Relaxed structures: R-3m KPrTe2(10-14) on P-421m AgYTe2(100)

3 cells of KPrTe2(10-14) on 4 of AgYTe2(100), with [20-2-1] along [001]; the film is strained by +2.7% and −4.7% in the plane and +0.7% along its normal. The learned potential PET-MAD placed the film on the substrate, for up to three pairs of terminations. DFT then relaxed up to 6 Å on each side of the interface, with the rest of the substrate held and the rest of the film rigid, and the same atoms of each slab alone.

The interface (28 Ag, 21 K, 21 Pr, 98 Te and 28 Y atoms), relaxed in r2SCAN+rVV10:
196
Lattice="9.2674 0 0 0 14.2488 0 0 0 61.44" pbc="T T F"
Te 3.522 2.335 6.715
Te 8.156 2.335 6.715
Te 3.522 9.46 6.715
Te 8.156 9.46 6.715
Y 1.193 3.375 8.307
Y 5.827 3.375 8.307
Y 1.193 10.5 8.307
Y 5.827 10.5 8.307
Ag 3.801 0.658 8.835
Ag 8.435 0.658 8.835
Ag 3.801 7.782 8.835
Ag 8.435 7.782 8.835
Te 3.512 5.102 9.65
Te 8.146 5.102 9.65
Te 3.512 12.227 9.65
Te 8.146 12.227 9.65
Te 1.296 1.523 10.608
Te 5.93 1.523 10.608
Te 1.296 8.648 10.608
Te 5.93 8.648 10.608
Ag 4.59 3.663 11.966
Ag 9.223 3.663 11.966
Y 3.659 7.074 11.965
Y 8.293 7.074 11.965
Ag 4.59 10.788 11.966
Ag 9.223 10.788 11.966
Y 3.659 14.199 11.965
Y 8.293 14.199 11.965
Te 1.324 5.682 13.393
Te 5.958 5.682 13.393
Te 1.324 12.807 13.393
Te 5.958 12.807 13.393
Te 3.31 2.12 14.071
Te 7.944 2.12 14.071
Te 3.31 9.245 14.071
Te 7.944 9.245 14.071
Ag 0 0 15.513
Ag 4.634 0 15.513
Y 0.937 3.562 15.513
Y 5.571 3.562 15.513
Ag 0 7.124 15.513
Ag 4.634 7.124 15.513
Y 0.937 10.687 15.513
Y 5.571 10.687 15.513
Te 3.31 5.004 16.955
Te 7.944 5.004 16.955
Te 3.31 12.129 16.955
Te 7.944 12.129 16.955
Te 1.324 1.442 17.634
Te 5.958 1.442 17.634
Te 1.324 8.566 17.634
Te 5.958 8.566 17.634
Y 3.696 0 19.076
Y 8.33 0 19.076
Ag 0 3.562 19.076
Ag 4.634 3.562 19.076
Y 3.696 7.124 19.076
Y 8.33 7.124 19.076
Ag 0 10.687 19.076
Ag 4.634 10.687 19.076
Te 1.324 5.682 20.517
Te 5.958 5.682 20.517
Te 1.324 12.807 20.517
Te 5.958 12.807 20.517
Te 3.31 2.12 21.196
Te 7.944 2.12 21.196
Te 3.31 9.245 21.196
Te 7.944 9.245 21.196
Ag 0 0 22.638
Ag 4.634 0 22.638
Y 0.937 3.562 22.638
Y 5.571 3.562 22.638
Ag 0 7.124 22.638
Ag 4.634 7.124 22.638
Y 0.937 10.687 22.638
Y 5.571 10.687 22.638
Te 3.31 5.004 24.08
Te 7.944 5.004 24.08
Te 3.31 12.129 24.08
Te 7.944 12.129 24.08
Te 1.324 1.442 24.758
Te 5.958 1.442 24.758
Te 1.324 8.566 24.758
Te 5.958 8.566 24.758
Y 3.632 0.038 26.173
Y 8.384 0.013 26.212
Ag 4.516 3.404 26.207
Ag 9.259 3.536 26.242
Y 3.648 7.144 26.178
Ag 4.599 10.613 26.185
Ag 9.221 10.607 26.153
Y 8.371 7.129 26.261
Te 5.964 5.538 27.393
Te 5.96 12.781 27.475
Te 1.359 12.608 27.573
Te 1.318 5.607 27.704
Te 3.421 9.222 28.437
Te 7.997 9.263 28.399
Te 3.279 2.068 28.493
Te 8.113 2.03 28.57
Ag 4.341 6.794 29.297
Ag 4.06 13.814 29.313
Ag 8.858 13.739 29.368
Y 5.651 3.69 29.651
Y 5.697 10.898 29.676
Ag 0.189 7.284 29.779
Y 1.083 10.604 30.105
Y 1.033 3.671 30.202
Te 7.843 5.269 30.981
Te 3.545 5.074 31.209
Te 3.507 12.083 31.305
Te 7.97 12.147 31.388
Te 1.064 8.441 32.204
Te 0.977 2.533 33.176
K 3.568 0.211 33.849
Pr 8.051 4.712 34.027
K 3.672 9.763 34.047
Pr 8.313 0.016 34.131
Pr 8.305 10.019 34.088
Te 6.058 2.45 34.321
Te 6.318 7.415 34.297
K 3.592 4.959 34.421
Te 6.017 12.149 34.548
Te 1.224 12.17 34.523
Te 8.5 4.95 37.194
Te 8.435 0.255 37.346
Te 8.475 9.711 37.322
K 1.669 2.559 37.539
Pr 6.338 7.375 37.479
Pr 6.285 2.562 37.556
Pr 6.307 12.095 37.614
Te 4.143 0.234 37.728
Te 4.147 4.985 37.746
K 1.653 7.369 37.69
Te 4.149 9.695 37.722
K 1.655 12.106 37.75
Te 6.408 2.607 40.77
Te 6.408 7.357 40.77
Te 6.408 12.107 40.77
Pr 4.245 0.22 40.926
K 8.875 0.213 40.929
Pr 4.245 4.969 40.926
K 8.875 4.963 40.929
Pr 4.245 9.719 40.926
K 8.875 9.713 40.929
Te 2.081 2.575 41.087
Te 2.081 7.324 41.087
Te 2.081 12.074 41.087
Te 4.309 0.233 44.14
Te 4.309 4.982 44.14
Te 4.309 9.732 44.14
Pr 2.146 2.594 44.296
K 6.776 2.588 44.299
Pr 2.146 7.344 44.296
K 6.776 7.338 44.299
Pr 2.146 12.094 44.296
K 6.776 12.087 44.299
Te 9.249 0.2 44.457
Te 9.249 4.949 44.457
Te 9.249 9.699 44.457
Te 2.21 2.607 47.51
Te 2.21 7.357 47.51
Te 2.21 12.107 47.51
Pr 0.047 0.22 47.666
K 4.677 0.213 47.669
Pr 0.047 4.969 47.666
K 4.677 4.963 47.669
Pr 0.047 9.719 47.666
K 4.677 9.713 47.669
Te 7.15 2.575 47.827
Te 7.15 7.324 47.827
Te 7.15 12.074 47.827
Te 0.049 0.206 50.914
Te 0.049 4.956 50.914
Te 0.049 9.705 50.914
Te 4.972 0.207 51.127
K 2.504 2.581 51.082
Pr 7.171 2.583 51.075
Te 4.972 4.956 51.127
K 2.504 7.331 51.082
Pr 7.171 7.333 51.075
Te 4.972 9.706 51.127
K 2.504 12.08 51.082
Pr 7.171 12.082 51.075
Pr 4.856 0.205 54.247
Pr 4.856 4.954 54.247
Pr 4.856 9.704 54.247
Te 7.065 2.578 54.297
Te 7.065 7.328 54.297
Te 7.065 12.078 54.297
K 0.334 0.203 54.469
K 0.334 4.953 54.469
K 0.334 9.702 54.469
Te 2.838 2.581 54.661
Te 2.838 7.331 54.661
Te 2.838 12.081 54.661

The strained slab of R-3m KPrTe2(10-14) alone (21 K, 21 Pr and 42 Te atoms), relaxed in r2SCAN+rVV10:
84
Lattice="9.2674 0 0 0 14.2488 0 0 0 34.56" pbc="T T F"
Te 1.29 2.601 6.962
Te 1.289 7.351 6.96
Te 1.289 12.1 6.959
K 3.819 0.225 7.068
K 3.818 4.976 7.067
K 3.818 9.725 7.068
Te 6.359 2.601 7.321
Te 6.359 7.35 7.321
Te 6.358 12.1 7.321
Pr 8.552 0.226 7.421
Pr 8.552 4.975 7.422
Pr 8.551 9.725 7.421
Te 8.428 0.224 10.494
K 1.654 2.597 10.508
Pr 6.23 2.599 10.522
Te 8.429 4.973 10.494
K 1.653 7.349 10.508
Pr 6.23 7.348 10.522
Te 8.428 9.723 10.493
K 1.654 12.097 10.506
Pr 6.23 12.098 10.522
Te 4.106 0.223 10.677
Te 4.105 4.973 10.677
Te 4.106 9.723 10.677
Te 6.279 2.605 13.748
Te 6.279 7.355 13.748
Te 6.279 12.104 13.748
Pr 4.117 0.217 13.904
K 8.746 0.211 13.906
Pr 4.117 4.967 13.904
K 8.746 4.96 13.906
Pr 4.117 9.716 13.904
K 8.746 9.71 13.906
Te 1.952 2.572 14.065
Te 1.952 7.322 14.065
Te 1.952 12.072 14.065
Te 4.18 0.23 17.118
Te 4.18 4.98 17.118
Te 4.18 9.729 17.118
Pr 2.017 2.592 17.274
K 6.647 2.586 17.277
Pr 2.017 7.341 17.274
K 6.647 7.335 17.277
Pr 2.017 12.091 17.274
K 6.647 12.085 17.277
Te 9.12 0.197 17.435
Te 9.12 4.947 17.435
Te 9.12 9.697 17.435
Te 2.081 2.605 20.488
Te 2.081 7.355 20.488
Te 2.081 12.104 20.488
K 4.548 0.211 20.647
Pr 9.185 0.217 20.645
K 4.548 4.96 20.647
Pr 9.185 4.967 20.645
K 4.548 9.71 20.647
Pr 9.185 9.716 20.645
Te 7.021 2.572 20.805
Te 7.021 7.322 20.805
Te 7.021 12.072 20.805
Te 9.188 0.204 23.892
Te 9.188 4.953 23.892
Te 9.188 9.703 23.892
Te 4.843 0.204 24.105
K 2.375 2.579 24.06
Pr 7.042 2.581 24.053
Te 4.843 4.954 24.105
K 2.375 7.328 24.06
Pr 7.042 7.33 24.053
Te 4.843 9.704 24.105
K 2.375 12.078 24.06
Pr 7.042 12.08 24.053
Pr 4.727 0.202 27.225
Pr 4.727 4.952 27.225
Pr 4.727 9.701 27.225
Te 6.936 2.576 27.275
Te 6.936 7.326 27.275
Te 6.936 12.075 27.275
K 0.205 0.201 27.447
K 0.205 4.95 27.447
K 0.205 9.7 27.447
Te 2.709 2.579 27.639
Te 2.709 7.329 27.639
Te 2.709 12.078 27.639
